Relaxed structures from a DFT study of the (11-23)[1-100] symmetric tilt grain boundary in hcp Hf

They can include metastable forms and reference structures, such as a clean host or a free molecule. Learned potentials proposed many of the starting structures, and made any amorphous part.

One form of the boundary (Hf46), relaxed in r2SCAN:
{"group": "C222_1", "cell": {"a": 5.54, "b": 13.926, "c": 27.049}, "sites": [["Hf", "4a", 0.0826, 0.5, 0.5], ["Hf", "4b", 0, 0.0025, 0.75], ["Hf", "4b", 0, 0.2063, 0.25], ["Hf", "8c", 0.062, 0.2362, 0.3702], ["Hf", "8c", 0.0695, 0.3398, 0.5856], ["Hf", "8c", 0.0704, 0.078, 0.4594], ["Hf", "8c", 0.0725, 0.3955, 0.806], ["Hf", "8c", 0.0869, 0.0286, 0.1451], ["Hf", "8c", 0.0888, 0.2897, 0.0212], ["Hf", "8c", 0.096, 0.1327, 0.9319], ["Hf", "8c", 0.0974, 0.1825, 0.6865], ["Hf", "8c", 0.0993, 0.3952, 0.2979], ["Hf", "8c", 0.1029, 0.446, 0.1037]]}

One form of the boundary (Hf46), relaxed in r2SCAN:
{"group": "C222_1", "cell": {"a": 5.54, "b": 13.926, "c": 27.049}, "sites": [["Hf", "4a", 0.0826, 0, 0.5], ["Hf", "4b", 0, 0.2937, 0.25], ["Hf", "4b", 0, 0.4975, 0.75], ["Hf", "8c", 0.062, 0.2638, 0.3702], ["Hf", "8c", 0.0695, 0.1602, 0.5856], ["Hf", "8c", 0.0704, 0.422, 0.4594], ["Hf", "8c", 0.0725, 0.1045, 0.806], ["Hf", "8c", 0.0869, 0.4714, 0.1451], ["Hf", "8c", 0.0888, 0.2103, 0.0212], ["Hf", "8c", 0.096, 0.3673, 0.9319], ["Hf", "8c", 0.0975, 0.3176, 0.6866], ["Hf", "8c", 0.0993, 0.1048, 0.2979], ["Hf", "8c", 0.1029, 0.054, 0.1037]]}

One form of the boundary (Hf94), relaxed in r2SCAN:
94
Lattice="8.3099 6.9632 0 -2.77 6.9632 0 0 0 27.7302" pbc="T T T"
Hf 3.65 3.269 0.442
Hf 6.442 10.263 0.456
Hf 7.37 7.308 1.026
Hf 1.789 7.283 1.146
Hf 3.711 11.379 1.546
Hf 0.896 4.348 1.65
Hf 4.688 8.4 2.094
Hf -0.961 8.395 2.309
Hf 3.761 5.499 2.714
Hf -1.863 5.487 2.848
Hf 1.817 9.557 3.205
Hf -0.928 2.489 3.316
Hf 6.533 6.528 4.033
Hf 0.783 6.581 4.207
Hf 4.477 10.619 4.438
Hf 1.761 3.653 4.484
Hf 3.611 7.687 4.636
Hf -1.136 4.614 5.846
Hf 4.392 4.898 5.804
Hf -1.858 7.705 5.844
Hf 6.272 8.752 6.022
Hf 1.046 8.987 5.997
Hf 3.71 7.417 7.302
Hf 1.588 3.44 7.431
Hf 0.825 6.392 7.5
Hf 4.253 10.361 7.481
Hf 6.693 6.275 7.653
Hf 7.442 9.102 8.679
Hf 1.878 9.18 8.803
Hf -1.765 5.1 8.953
Hf 3.93 5.112 9.026
Hf -0.903 8.092 9.556
Hf 4.766 8.06 9.816
Hf 0.953 4.024 10.27
Hf 3.752 11.068 10.385
Hf 1.858 6.926 10.713
Hf 7.437 6.957 10.84
Hf 0.92 9.9 11.472
Hf 6.488 9.93 11.463
Hf -0.915 5.879 11.968
Hf 4.589 5.897 12.067
Hf 0.945 1.849 12.51
Hf 3.695 8.797 12.605
Hf 1.868 4.783 13.158
Hf 4.634 11.732 13.245
Hf 0.973 7.701 13.665
Hf 6.494 7.723 13.764
Hf -0.902 3.664 14.321
Hf 1.89 10.657 14.307
Hf -1.83 6.618 14.891
Hf 3.751 6.643 15.011
Hf 1.829 2.547 15.411
Hf 4.644 9.578 15.516
Hf 0.852 5.526 15.959
Hf 6.501 5.532 16.174
Hf 1.779 8.427 16.579
Hf 7.403 8.439 16.713
Hf 3.723 4.369 17.07
Hf 6.467 11.437 17.181
Hf -0.993 7.398 17.898
Hf 4.757 7.345 18.072
Hf 1.063 3.308 18.303
Hf 3.779 10.274 18.349
Hf 1.929 6.239 18.501
Hf 7.398 6.221 19.709
Hf 1.148 9.028 19.669
Hf 6.676 9.313 19.712
Hf 4.494 4.939 19.863
Hf -0.732 5.175 19.888
Hf 1.83 6.509 21.167
Hf 1.287 3.565 21.346
Hf 3.952 10.486 21.296
Hf 4.715 7.534 21.365
Hf -1.153 7.651 21.519
Hf -1.902 4.824 22.545
Hf 3.662 4.747 22.668
Hf 7.305 8.826 22.818
Hf 1.61 8.814 22.891
Hf 6.443 5.834 23.421
Hf 0.774 5.867 23.681
Hf 4.587 9.902 24.135
Hf 1.788 2.859 24.25
Hf 3.682 7.001 24.578
Hf -1.898 6.969 24.705
Hf -0.948 3.996 25.328
Hf 4.62 4.026 25.337
Hf 6.455 8.048 25.833
Hf 0.951 8.029 25.932
Hf 4.595 12.077 26.375
Hf 1.845 5.129 26.47
Hf 3.672 9.144 27.023
Hf 0.906 2.194 27.11
Hf 4.567 6.226 27.53
Hf -0.954 6.203 27.629

One form of the boundary (Hf46), relaxed in r2SCAN:
{"group": "C222_1", "cell": {"a": 5.54, "b": 13.926, "c": 27.049}, "sites": [["Hf", "4a", 0.0826, 0, 0], ["Hf", "4b", 0, 0.2937, 0.75], ["Hf", "4b", 0, 0.4975, 0.25], ["Hf", "8c", 0.062, 0.2638, 0.8702], ["Hf", "8c", 0.0695, 0.1602, 0.0856], ["Hf", "8c", 0.0704, 0.422, 0.9594], ["Hf", "8c", 0.0725, 0.1045, 0.306], ["Hf", "8c", 0.0869, 0.4714, 0.6451], ["Hf", "8c", 0.0888, 0.2103, 0.5212], ["Hf", "8c", 0.096, 0.3673, 0.4319], ["Hf", "8c", 0.0975, 0.3176, 0.1866], ["Hf", "8c", 0.0993, 0.1048, 0.7979], ["Hf", "8c", 0.1029, 0.054, 0.6037]]}

One form of the boundary (Hf46), relaxed in r2SCAN:
{"group": "C222_1", "cell": {"a": 5.54, "b": 13.926, "c": 27.049}, "sites": [["Hf", "4a", 0.0826, 0, 0.5], ["Hf", "4b", 0, 0.2937, 0.25], ["Hf", "4b", 0, 0.4975, 0.75], ["Hf", "8c", 0.0619, 0.2638, 0.3702], ["Hf", "8c", 0.0695, 0.1602, 0.5856], ["Hf", "8c", 0.0704, 0.422, 0.4594], ["Hf", "8c", 0.0725, 0.1045, 0.806], ["Hf", "8c", 0.0869, 0.4714, 0.1451], ["Hf", "8c", 0.0888, 0.2103, 0.0212], ["Hf", "8c", 0.096, 0.3673, 0.9319], ["Hf", "8c", 0.0974, 0.3176, 0.6866], ["Hf", "8c", 0.0993, 0.1048, 0.2979], ["Hf", "8c", 0.1029, 0.054, 0.1037]]}

The cleaved cell (Hf46, net moment 1.6 μB), relaxed in r2SCAN:
46
Lattice="5.54 0 0 -2.77 6.9632 0 0 0 40.0487" pbc="T T F"
Hf 4.982 0.354 7.064
Hf 0.371 3.255 7.62
Hf -0.555 6.313 8.177
Hf 3.242 2.234 8.595
Hf 2.176 5.147 9.125
Hf 0.408 1.119 9.798
Hf -0.54 4.117 10.354
Hf 3.224 0.06 10.933
Hf 2.267 2.982 11.499
Hf 3.126 5.934 12.062
Hf -0.537 1.907 12.771
Hf 0.38 4.782 13.252
Hf 2.192 0.81 13.743
Hf 3.103 3.735 14.428
Hf 2.267 6.628 14.879
Hf 0.53 2.623 15.983
Hf -0.421 5.586 16.188
Hf 3.309 1.542 16.402
Hf -0.008 0.132 17.703
Hf 2.753 4.183 17.687
Hf 2.212 1.559 18.992
Hf 0.394 5.611 19.218
Hf -0.547 2.644 19.389
Hf -2.282 6.661 20.529
Hf 2.432 3.764 20.945
Hf 3.334 0.838 21.652
Hf -0.393 4.816 22.159
Hf 0.53 1.942 22.621
Hf 2.373 5.961 23.331
Hf 3.254 3.003 23.894
Hf 2.336 0.076 24.463
Hf 0.508 4.107 25.051
Hf -0.41 1.174 25.601
Hf 3.28 5.219 26.206
Hf 2.36 2.27 26.781
Hf 0.502 6.304 27.366
Hf -0.397 3.377 27.94
Hf 0.495 0.448 28.513
Hf 2.321 4.486 29.094
Hf 3.275 1.586 29.689
Hf -0.433 5.546 30.268
Hf 0.563 2.601 30.921
Hf 2.277 6.661 31.425
Hf 3.286 3.787 31.867
Hf 2.38 0.722 32.432
Hf 0.539 4.779 32.985
